Relaxed point defects in Al5PSi18C20N4 (P1)

Each is one defect in a periodic cell, named by the atoms that it adds and removes. Nearby atoms may have rearranged, and its site needn't be the most stable one. Unless it was free, the lattice is the bulk crystal's, which may come from another functional.

One N vacancy (Al20C80N15P4Si72, charge -1), relaxed in r2SCAN:
191
Lattice="0.0003 -12.3267 0.0004 10.6796 6.1631 -0.0032 -0.0042 -0.0006 15.1366" pbc="T T T"
Si 0.029 -3.084 0.001
Si 5.365 -3.072 0.005
Si 7.955 -1.527 -0.002
Al 5.312 0.041 0.056
C 2.597 -10.783 1.728
C 5.361 -9.192 1.836
C 2.664 -4.62 1.826
C 8.003 -4.617 1.829
C 8.001 1.544 1.828
C 2.667 -7.7 1.883
C 8.007 -7.704 1.899
C 5.329 -3.056 1.906
C 10.661 -3.072 1.889
C 2.666 -1.535 1.89
C 7.984 -1.523 1.898
C 10.674 3.082 1.898
C 5.333 -6.144 1.971
C 10.668 0.001 1.975
C 10.676 6.162 1.982
C 5.272 0.093 2.076
Si 1.778 -9.241 2.481
Si 4.456 -7.692 2.504
Si 1.758 -6.176 2.497
Si 7.095 -6.172 2.502
Si 4.464 -4.619 2.507
Si 9.805 -4.629 2.503
Si 1.773 -3.066 2.49
Si 7.106 -3.062 2.496
Si 4.441 -1.498 2.541
Si 9.779 -1.526 2.515
Si 1.774 0.009 2.489
Si 7.069 0.016 2.53
Si 9.799 1.532 2.504
Si 4.313 1.724 2.536
Si 7.093 3.087 2.489
Si 9.79 4.634 2.518
N 1.747 -9.26 4.253
N 4.466 -7.714 4.28
N 1.8 -6.159 4.275
N 7.14 -6.168 4.279
N 4.431 -4.621 4.284
N 9.777 -4.622 4.281
N 1.788 -3.089 4.263
N 7.126 -3.098 4.269
N 4.451 -1.585 4.309
N 9.791 -1.556 4.294
N 1.886 0.041 4.274
N 7.179 -0.018 4.294
N 9.776 1.55 4.282
N 7.08 3.022 4.268
N 9.795 4.606 4.298
Al 3.612 -9.367 4.801
Al 0.903 -10.789 4.992
Al 0.901 -7.717 4.992
Al 6.229 -7.73 4.992
Al 3.571 -6.188 5.003
Al 8.909 -6.17 5.005
Al 0.889 -4.623 4.996
Al 6.226 -4.634 4.996
Al 3.557 -3.091 5.022
Al 8.904 -3.086 5.01
Al 0.928 -1.52 4.991
Al 6.235 -1.536 5.006
Al 8.922 -0.008 5.016
Al 8.878 3.068 5.011
Al 3.715 0.033 5.065
Al 6.166 1.434 5.08
C 3.579 -9.279 6.88
C 0.892 -10.8 6.956
C 0.901 -7.712 6.956
C 6.246 -7.714 6.956
C 3.568 -6.176 6.964
C 8.906 -6.168 6.967
C 0.897 -4.627 6.961
C 6.235 -4.629 6.963
C 3.564 -3.095 6.981
C 8.905 -3.087 6.972
C 0.898 -1.544 6.958
C 6.239 -1.546 6.973
C 3.557 -0.028 7.02
C 8.917 -0.009 6.977
C 6.275 1.535 7.032
C 8.908 3.078 6.972
Si 1.802 -9.261 7.529
Si 4.456 -7.733 7.532
Si 1.786 -6.173 7.563
Si 7.125 -6.174 7.566
Si 4.455 -4.637 7.57
Si 9.797 -4.631 7.565
Si 1.784 -3.086 7.568
Si 7.124 -3.087 7.571
Si 4.455 -1.555 7.587
Si 9.803 -1.548 7.571
Si 1.783 -0.011 7.577
Si 7.139 -0.011 7.591
Si 4.466 1.525 7.553
Si 9.797 1.535 7.57
Si 7.136 3.078 7.585
Si 9.797 4.618 7.564
C 1.788 -9.249 9.45
C 4.454 -7.716 9.457
C 1.781 -6.168 9.474
C 7.121 -6.168 9.476
C 4.455 -4.629 9.475
C 9.794 -4.629 9.47
C 1.779 -3.083 9.475
C 7.122 -3.086 9.479
C 4.458 -1.549 9.493
C 9.795 -1.544 9.479
C 1.775 -0.006 9.486
C 7.126 -0.012 9.496
C 4.456 1.537 9.469
C 9.795 1.537 9.476
C 7.126 3.087 9.487
C 9.795 4.621 9.475
Si 0.006 -9.251 10.074
Si 2.676 -7.713 10.072
Si 0.002 -6.166 10.098
Si 5.339 -6.172 10.086
Si 2.672 -4.625 10.073
Si 8.013 -4.627 10.075
Si 0 -3.086 10.088
Si 5.343 -3.089 10.095
Si 2.673 -1.545 10.09
Si 8.014 -1.549 10.098
Si -0.001 -0.003 10.098
Si 5.342 -0.002 10.098
Si 2.675 1.538 10.066
Si 8.013 1.54 10.08
Si 5.341 3.074 10.08
Si 8.017 4.621 10.09
C 2.665 -10.782 11.959
C 2.671 -7.707 11.982
C -0.003 -6.161 12.016
C 5.336 -6.16 12.005
C 10.672 -6.164 12.009
C 2.669 -4.619 11.967
C 8.009 -4.62 11.969
C -0.004 -3.087 11.992
C 5.337 -3.085 11.998
C 10.673 -3.084 11.97
C 2.671 -1.545 11.997
C 8.009 -1.543 12.006
C 5.335 0.005 12.013
C 8.009 1.545 11.973
C 5.337 3.078 11.983
C 8.016 4.622 11.994
Si 0.894 -10.776 12.591
Si 3.557 -9.255 12.583
Si 0.888 -7.719 12.616
Si 6.23 -7.713 12.611
Si 3.54 -6.154 12.597
Si 8.88 -6.152 12.606
Si 0.905 -4.616 12.611
Si 6.244 -4.614 12.611
Si 3.558 -3.092 12.596
Si 8.897 -3.091 12.593
Si 0.887 -1.552 12.624
Si 6.221 -1.543 12.637
Si 3.54 0.013 12.6
Si 8.88 0.012 12.608
Si 6.242 1.547 12.611
Si 8.898 3.072 12.596
C 0.952 -10.72 14.475
C 3.553 -9.297 14.513
C 0.891 -7.771 14.483
C 6.238 -7.757 14.468
C 3.443 -6.108 14.5
C 8.78 -6.105 14.51
C 0.98 -4.561 14.514
C 6.318 -4.55 14.514
C 3.557 -3.135 14.535
C 8.888 -3.128 14.533
C 0.892 -1.607 14.492
C 6.214 -1.579 14.514
C 3.435 0.057 14.495
C 8.78 0.058 14.509
C 6.318 1.604 14.512
C 8.897 3.029 14.536
Al -0.003 -12.321 15.134
P 2.617 -10.787 15.067
Si 0.017 -9.245 15.129
Si 2.622 -7.704 15.119
Si 7.958 -7.7 15.129
Al -0.004 -6.165 15.132
Al 5.338 -6.157 15.128
P 2.65 -4.623 15.108
P 7.986 -4.618 15.111
Si 2.622 -1.534 15.125
P 7.984 1.543 15.112
Si 5.369 3.091 15.109

One C vacancy (Al20C79N16P4Si72, charge -2), loosely relaxed in r2SCAN:
191
Lattice="0.0003 -12.3267 0.0004 10.6796 6.1631 -0.0032 -0.0042 -0.0006 15.1366" pbc="T T T"
Si 0.04 -9.253 0.02
Si 7.971 -7.693 0.01
Al 0.009 -6.161 0
Si 0.035 -3.078 0.02
Si 5.37 -3.086 0.001
Si 2.617 -1.531 0.015
Al 5.341 -0.001 0.001
Si 5.373 3.082 -0.001
Al 0.014 -12.314 0.514
C 2.733 -10.747 1.824
C 2.67 -4.628 1.819
C 7.951 -4.591 1.818
C 8.003 1.533 1.829
C 0.003 -9.169 1.903
C 2.674 -7.694 1.886
C 7.946 -7.739 1.892
C 5.341 -3.08 1.898
C 2.73 -1.578 1.896
C 8.008 -1.536 1.894
C 10.677 3.013 1.898
C 5.336 3.078 1.899
C 5.328 -6.165 1.971
C 5.34 -0.004 1.982
C 10.672 0 1.977
Si 9.829 -4.658 2.345
Si 1.736 -0.012 2.36
Si 9.797 4.647 2.398
Si 1.774 -9.232 2.474
Si 4.454 -7.696 2.504
Si 1.757 -6.172 2.49
Si 7.103 -6.174 2.481
Si 4.467 -4.628 2.492
Si 1.773 -3.067 2.474
Si 7.11 -3.074 2.479
Si 4.459 -1.541 2.511
Si 9.797 -1.521 2.511
Si 7.099 -0.013 2.498
Si 4.469 1.536 2.495
Si 9.806 1.521 2.5
Si 7.1 3.085 2.486
N 9.791 -4.644 4.205
N 1.767 0.006 4.214
N 9.788 4.62 4.248
N 1.786 -9.249 4.256
N 4.445 -7.714 4.291
N 1.797 -6.154 4.274
N 7.134 -6.155 4.267
N 4.432 -4.61 4.276
N 1.783 -3.093 4.256
N 7.122 -3.089 4.26
N 4.45 -1.551 4.298
N 9.781 -1.548 4.295
N 7.137 0.006 4.28
N 9.767 1.543 4.283
N 4.432 1.551 4.279
N 7.116 3.065 4.265
Al 0.876 -10.802 4.936
Al 8.923 -6.167 4.949
Al 0.878 -1.525 4.94
Al 3.552 -9.247 4.998
Al 0.89 -7.707 4.982
Al 6.236 -7.702 4.981
Al 3.565 -6.162 4.996
Al 0.881 -4.618 4.984
Al 6.229 -4.624 4.981
Al 3.551 -3.076 4.998
Al 8.913 -3.112 4.959
Al 6.233 -1.542 4.992
Al 3.534 -0.001 4.962
Al 8.903 -0.004 5.008
Al 6.22 1.536 4.994
Al 8.903 3.098 4.973
C 0.889 -10.784 6.932
C 8.902 -6.161 6.94
C 8.902 -3.085 6.945
C 0.891 -1.538 6.933
C 3.555 0.003 6.948
C 3.558 -9.242 6.965
C 0.893 -7.701 6.953
C 6.231 -7.702 6.952
C 3.561 -6.161 6.962
C 0.889 -4.62 6.955
C 6.228 -4.621 6.952
C 3.557 -3.08 6.965
C 6.232 -1.539 6.961
C 8.9 0.001 6.972
C 6.228 1.542 6.962
C 8.899 3.085 6.953
Si 1.776 -9.248 7.556
Si 4.451 -7.703 7.563
Si 1.778 -6.162 7.562
Si 7.125 -6.163 7.556
Si 4.45 -4.622 7.562
Si 9.792 -4.627 7.551
Si 1.775 -3.074 7.558
Si 7.123 -3.084 7.558
Si 4.445 -1.537 7.562
Si 9.791 -1.545 7.561
Si 1.775 0 7.552
Si 7.118 0 7.57
Si 4.445 1.539 7.562
Si 9.79 1.545 7.564
Si 7.122 3.085 7.561
Si 9.792 4.627 7.552
C 1.776 -9.245 9.468
C 4.452 -7.702 9.472
C 1.778 -6.163 9.472
C 7.121 -6.163 9.472
C 4.452 -4.623 9.467
C 9.794 -4.627 9.466
C 1.776 -3.075 9.47
C 7.121 -3.083 9.47
C 4.447 -1.537 9.478
C 9.793 -1.544 9.476
C 1.774 0.001 9.473
C 7.117 -0.001 9.481
C 4.447 1.539 9.472
C 9.793 1.545 9.473
C 7.12 3.088 9.472
C 9.794 4.628 9.472
Si -0.001 -12.325 10.115
Si 2.663 -10.786 10.085
Si 0 -9.254 10.097
Si 2.671 -7.707 10.084
Si -0.001 -6.162 10.097
Si 5.341 -6.162 10.094
Si 2.669 -4.618 10.072
Si 8.017 -4.625 10.083
Si 0 -3.075 10.098
Si 5.338 -3.082 10.084
Si 2.663 -1.538 10.099
Si 8.013 -1.544 10.09
Si 5.335 0.002 10.101
Si 8.01 1.545 10.077
Si 5.338 3.079 10.084
Si 8.017 4.627 10.096
C -0.002 -12.321 12.03
C 2.661 -10.782 11.982
C 0.001 -9.259 12.002
C 2.673 -7.706 11.987
C -0.001 -6.159 12.011
C 5.339 -6.16 12.007
C 2.67 -4.616 11.962
C 8.017 -4.625 11.981
C -0.001 -3.073 12.005
C 5.336 -3.086 11.983
C 2.661 -1.539 12.012
C 8.014 -1.545 11.995
C 5.336 0.002 12.016
C 8.011 1.547 11.969
C 5.338 3.078 11.982
C 8.02 4.628 12.007
Si 3.559 -9.255 12.598
Si 0.89 -7.719 12.626
Si 6.232 -7.715 12.625
Si 3.542 -6.15 12.599
Si 0.906 -4.609 12.615
Si 6.249 -4.615 12.614
Si 3.557 -3.088 12.599
Si 8.903 -3.095 12.609
Si 6.229 -1.555 12.626
Si 3.537 0.013 12.622
Si 8.883 0.012 12.606
Si 6.245 1.549 12.613
Si 8.901 3.075 12.608
Si 0.897 -10.796 12.674
Si 8.904 -6.15 12.667
Si 0.874 -1.529 12.692
C 3.567 -9.292 14.526
C 0.899 -7.77 14.484
C 6.238 -7.773 14.484
C 3.447 -6.107 14.497
C 0.985 -4.559 14.508
C 6.32 -4.562 14.505
C 3.559 -3.134 14.529
C 8.903 -3.136 14.542
C 6.238 -1.609 14.49
C 3.447 0.058 14.516
C 8.786 0.055 14.505
C 6.323 1.6 14.513
C 8.9 3.026 14.54
C 0.974 -10.75 14.576
C 8.814 -6.11 14.571
C 0.868 -1.566 14.566
P 2.65 -10.779 15.129
Si 2.628 -7.7 15.121
Al 5.342 -6.164 15.127
P 2.653 -4.621 15.104
P 7.989 -4.63 15.125
Si 7.969 -1.543 15.13
P 7.993 1.542 15.113

One C vacancy (Al20C79N16P4Si72, charge +1, atomic moments summing to 0.4 μB), loosely relaxed in r2SCAN:
191
Lattice="0.0003 -12.3267 0.0004 10.6796 6.1631 -0.0032 -0.0042 -0.0006 15.1366" pbc="T T T"
C 2.661 -10.787 1.835
C 2.658 -4.623 1.829
C 7.995 -4.624 1.811
C 8.004 1.539 1.822
C 5.332 -9.246 1.897
C 2.656 -7.711 1.902
C 8.002 -7.704 1.886
C 5.326 -3.081 1.893
C 10.667 -3.083 1.894
C 2.655 -1.532 1.905
C 8.002 -1.542 1.886
C 10.67 3.082 1.894
C 5.322 -6.168 1.971
C 10.666 -6.165 1.975
C 5.329 -0.003 1.975
C 10.668 -0.003 1.972
Si 1.757 -9.246 2.501
Si 4.443 -7.698 2.51
Si 1.75 -6.175 2.501
Si 7.087 -6.174 2.487
Si 4.456 -4.633 2.497
Si 9.79 -4.632 2.483
Si 1.763 -3.068 2.492
Si 7.101 -3.071 2.478
Si 4.442 -1.529 2.511
Si 9.784 -1.531 2.506
Si 1.743 0.004 2.517
Si 7.095 -0.011 2.494
Si 4.462 1.53 2.5
Si 9.8 1.531 2.497
Si 7.108 3.091 2.484
Si 9.784 4.631 2.506
N 1.758 -9.274 4.294
N 4.431 -7.718 4.293
N 1.786 -6.159 4.282
N 7.12 -6.157 4.266
N 4.419 -4.611 4.277
N 9.729 -4.609 4.259
N 1.77 -3.082 4.269
N 7.105 -3.086 4.253
N 4.431 -1.545 4.294
N 9.775 -1.548 4.289
N 1.77 0.039 4.318
N 7.133 0.008 4.273
N 4.427 1.552 4.281
N 9.766 1.553 4.277
N 7.118 3.074 4.259
N 9.775 4.612 4.289
Al 3.548 -9.249 5.001
Al 0.879 -7.709 4.99
Al 6.222 -7.705 4.983
Al 3.557 -6.164 5.002
Al 8.884 -6.17 4.98
Al 0.877 -4.621 4.991
Al 6.213 -4.622 4.983
Al 3.547 -3.078 5.006
Al 8.873 -3.07 4.987
Al 0.878 -1.528 4.993
Al 6.22 -1.536 4.986
Al 3.558 0.007 5.004
Al 8.899 0.003 5.001
Al 6.225 1.541 4.99
Al 8.89 3.082 5.005
Al 0.797 -10.776 5.053
C 8.893 -6.175 6.944
C 3.587 -9.261 6.963
C 0.89 -7.753 6.96
C 6.236 -7.706 6.95
C 3.562 -6.167 6.966
C 0.893 -4.62 6.958
C 6.227 -4.619 6.951
C 3.562 -3.075 6.969
C 8.882 -3.063 6.951
C 0.893 -1.487 6.96
C 6.234 -1.537 6.953
C 3.592 0.01 6.968
C 8.913 0.001 6.965
C 6.252 1.543 6.956
C 8.913 3.087 6.968
Si 9.721 -4.616 7.501
Si 1.867 -9.214 7.628
Si 4.464 -7.693 7.575
Si 1.792 -6.17 7.577
Si 7.104 -6.16 7.567
Si 4.45 -4.622 7.569
Si 1.793 -3.073 7.576
Si 7.104 -3.076 7.565
Si 4.467 -1.547 7.573
Si 9.786 -1.541 7.576
Si 1.875 -0.032 7.641
Si 7.131 -0.004 7.568
Si 4.49 1.536 7.58
Si 9.796 1.541 7.572
Si 7.132 3.085 7.568
Si 9.791 4.627 7.576
C 9.837 -4.624 9.413
C 1.793 -9.255 9.492
C 4.461 -7.704 9.477
C 1.783 -6.169 9.478
C 7.127 -6.164 9.469
C 4.456 -4.625 9.47
C 1.783 -3.076 9.473
C 7.126 -3.081 9.464
C 4.462 -1.541 9.477
C 9.798 -1.541 9.476
C 1.796 0.002 9.508
C 7.126 -0.002 9.476
C 4.467 1.539 9.477
C 9.798 1.54 9.472
C 7.127 3.084 9.47
C 9.798 4.626 9.476
Si 8.021 -4.621 10.05
Si 0.006 -9.243 10.083
Si 2.688 -7.697 10.099
Si 0.003 -6.161 10.102
Si 5.346 -6.16 10.099
Si 2.676 -4.622 10.078
Si 0.003 -3.085 10.091
Si 5.346 -3.088 10.087
Si 2.691 -1.556 10.104
Si 8.016 -1.542 10.088
Si 0.007 -0.004 10.096
Si 5.352 -0.002 10.104
Si 2.698 1.54 10.101
Si 8.017 1.541 10.077
Si 5.351 3.08 10.091
Si 8.017 4.62 10.088
C 8.026 -4.62 11.946
C 0.004 -12.322 12.008
C 0.004 -9.254 11.98
C 2.679 -7.708 11.997
C 0.002 -6.162 12.015
C 5.343 -6.163 12.011
C 2.674 -4.62 11.968
C 0.001 -3.086 11.988
C 5.342 -3.088 11.984
C 2.681 -1.546 12.002
C 8.017 -1.545 11.991
C 5.344 0.001 12.016
C 2.68 1.545 11.98
C 8.014 1.544 11.967
C 5.343 3.076 11.988
C 8.017 4.619 11.991
Si 0.912 -10.78 12.611
Si 3.569 -9.254 12.602
Si 0.892 -7.718 12.62
Si 6.234 -7.718 12.622
Si 3.546 -6.151 12.608
Si 8.886 -6.153 12.597
Si 0.909 -4.616 12.611
Si 6.253 -4.617 12.597
Si 3.566 -3.096 12.599
Si 8.906 -3.093 12.586
Si 0.893 -1.555 12.622
Si 6.233 -1.556 12.622
Si 3.549 0.009 12.613
Si 8.884 0.011 12.602
Si 6.251 1.547 12.612
Si 8.903 3.07 12.593
C 0.983 -10.728 14.513
C 3.56 -9.301 14.54
C 0.895 -7.777 14.486
C 6.236 -7.775 14.487
C 3.442 -6.112 14.509
C 8.785 -6.109 14.498
C 0.982 -4.564 14.513
C 6.322 -4.565 14.499
C 3.558 -3.137 14.538
C 8.9 -3.139 14.526
C 0.895 -1.61 14.488
C 6.235 -1.613 14.486
C 3.445 0.053 14.512
C 8.784 0.052 14.503
C 6.323 1.599 14.513
C 8.9 3.026 14.532
P 2.65 -10.788 15.112
Si 0.026 -9.251 15.13
Si 2.62 -7.706 15.128
Si 7.964 -7.703 15.118
Al -0.002 -6.166 15.127
Al 5.338 -6.166 15.123
P 2.648 -4.625 15.109
P 7.987 -4.625 15.096
Si 0.026 -3.087 15.13
Si 5.366 -3.089 15.127
Si 2.62 -1.536 15.13
Si 7.963 -1.542 15.119
Al -0.002 -0.002 15.129
Al 5.341 -0.004 15.128
P 7.991 1.537 15.104
Si 5.368 3.076 15.131

One Si vacancy (Al20C80N16P4Si71, charge -4), relaxed in r2SCAN:
191
Lattice="0.0003 -12.3267 0.0004 10.6796 6.1631 -0.0032 -0.0042 -0.0006 15.1366" pbc="T T T"
P 2.666 -10.776 0.04
Si 0.042 -9.265 0.016
Si 7.981 -7.695 0.006
Al 0.011 -6.165 0.003
Al 5.347 -6.165 -0.001
Si 0.044 -3.072 0.02
Si 5.364 -3.09 0.009
Al 5.326 -0.003 0.009
Si 5.364 3.084 0.002
Si 2.63 -1.523 0.073
Al 0.044 0 0.103
C 2.743 -10.659 1.748
C 2.657 -4.643 1.827
C 7.991 -4.605 1.825
C 2.739 -1.655 1.85
C 8.005 1.533 1.826
C 2.66 -7.695 1.897
C 5.352 -3.085 1.902
C 10.672 -3.086 1.899
C 8.008 -1.54 1.893
C 5.344 3.077 1.901
C 10.672 3.077 1.902
C 7.991 4.598 1.894
C 5.333 -6.167 1.978
C 10.554 -6.17 1.976
C 5.33 -0.006 1.977
C 10.669 -0.006 1.977
Si 1.794 -9.299 2.46
Si 4.445 -7.705 2.502
Si 1.765 -6.176 2.487
Si 7.112 -6.176 2.486
Si 9.832 -4.689 2.498
Si 4.459 -4.624 2.49
Si 7.107 -3.08 2.477
Si 1.795 -3.011 2.473
Si 4.387 -1.53 2.495
Si 9.798 -1.547 2.505
Si 7.08 -0.014 2.492
Si 4.396 1.517 2.471
Si 9.812 1.54 2.493
Si 7.101 3.092 2.48
Si 9.814 4.68 2.508
N 1.778 -9.25 4.253
N 4.441 -7.718 4.295
N 1.791 -6.158 4.276
N 7.138 -6.156 4.275
N 4.427 -4.61 4.28
N 9.756 -4.594 4.293
N 1.774 -3.104 4.263
N 7.12 -3.086 4.262
N 4.451 -1.554 4.295
N 9.779 -1.549 4.293
N 7.135 0.006 4.277
N 4.429 1.549 4.27
N 9.765 1.544 4.279
N 7.115 3.063 4.263
N 9.764 4.59 4.306
N 1.778 -0.001 4.555
Al 0.902 -10.837 4.961
Al 3.537 -9.269 4.986
Al 0.896 -7.723 4.973
Al 6.232 -7.706 4.977
Al 3.56 -6.164 4.99
Al 8.932 -6.165 4.979
Al 0.887 -4.611 4.978
Al 6.224 -4.621 4.978
Al 3.536 -3.059 4.987
Al 8.898 -3.089 4.999
Al 0.906 -1.497 4.959
Al 6.21 -1.54 4.977
Al 3.501 -0.005 4.974
Al 8.901 -0.002 4.994
Al 6.197 1.534 4.975
Al 8.895 3.086 4.998
C 0.873 -10.757 6.976
C 3.556 -9.244 6.965
C 0.89 -7.699 6.953
C 6.232 -7.702 6.953
C 3.559 -6.161 6.962
C 8.902 -6.162 6.963
C 0.887 -4.624 6.956
C 6.229 -4.62 6.955
C 3.556 -3.079 6.967
C 8.893 -3.075 6.97
C 0.874 -1.566 6.975
C 6.233 -1.541 6.956
C 3.589 0.002 6.982
C 8.9 0.002 6.964
C 6.23 1.544 6.955
C 8.893 3.078 6.969
Si 1.777 0 7.51
Si 1.77 -9.248 7.563
Si 4.448 -7.706 7.559
Si 1.774 -6.163 7.556
Si 7.125 -6.163 7.557
Si 4.446 -4.618 7.559
Si 9.796 -4.619 7.563
Si 1.769 -3.076 7.563
Si 7.119 -3.077 7.56
Si 4.449 -1.532 7.565
Si 9.791 -1.541 7.561
Si 7.116 0 7.558
Si 4.448 1.533 7.564
Si 9.79 1.541 7.56
Si 7.119 3.08 7.557
Si 9.796 4.619 7.564
C 1.78 -9.238 9.475
C 4.453 -7.701 9.473
C 1.778 -6.163 9.47
C 7.118 -6.163 9.475
C 4.452 -4.623 9.469
C 9.788 -4.623 9.475
C 1.78 -3.083 9.476
C 7.117 -3.08 9.47
C 4.454 -1.542 9.481
C 9.793 -1.539 9.476
C 1.779 0 9.461
C 7.117 0 9.475
C 4.454 1.544 9.475
C 9.793 1.54 9.47
C 7.119 3.086 9.467
C 9.789 4.625 9.48
Si 0.001 -9.25 10.091
Si 2.67 -7.704 10.086
Si 0.001 -6.162 10.099
Si 5.34 -6.162 10.094
Si 2.669 -4.62 10.075
Si 8.013 -4.621 10.077
Si 0.001 -3.08 10.092
Si 5.338 -3.082 10.088
Si 2.669 -1.536 10.088
Si 8.012 -1.543 10.087
Si 0.006 0.002 10.099
Si 5.335 0.002 10.1
Si 2.667 1.538 10.074
Si 8.01 1.544 10.074
Si 5.34 3.08 10.084
Si 8.015 4.622 10.089
C 2.674 -10.779 11.963
C 0 -9.251 11.989
C 2.675 -7.701 11.982
C 0.001 -6.161 12.015
C 5.34 -6.16 12.008
C 2.671 -4.621 11.961
C 8.012 -4.618 11.966
C 0.001 -3.083 11.99
C 5.34 -3.088 11.982
C 2.676 -1.542 11.991
C 8.014 -1.543 11.992
C 0.004 0.004 12.011
C 5.338 0.003 12.013
C 8.011 1.546 11.967
C 5.345 3.081 11.975
C 8.016 4.621 11.991
Si 0.914 -10.782 12.637
Si 3.566 -9.248 12.595
Si 0.895 -7.721 12.631
Si 6.234 -7.716 12.628
Si 3.542 -6.151 12.609
Si 8.891 -6.15 12.619
Si 0.909 -4.611 12.62
Si 6.248 -4.615 12.618
Si 3.561 -3.094 12.605
Si 8.905 -3.095 12.601
Si 6.226 -1.554 12.629
Si 0.896 -1.546 12.648
Si 3.536 0.015 12.63
Si 8.883 0.012 12.606
Si 6.243 1.549 12.615
Si 8.905 3.075 12.601
C 0.994 -10.725 14.517
C 3.575 -9.279 14.49
C 0.899 -7.775 14.49
C 6.247 -7.772 14.485
C 3.448 -6.11 14.501
C 8.792 -6.109 14.496
C 0.984 -4.563 14.513
C 6.327 -4.564 14.51
C 3.569 -3.151 14.507
C 8.904 -3.136 14.532
C 0.905 -1.607 14.494
C 6.237 -1.611 14.488
C 3.445 0.062 14.508
C 8.786 0.053 14.503
C 6.324 1.6 14.511
C 8.906 3.025 14.532
Si 2.637 -7.711 15.133
P 2.659 -4.619 15.117
P 7.999 -4.631 15.123
Si 7.965 -1.545 15.131
P 7.991 1.542 15.113
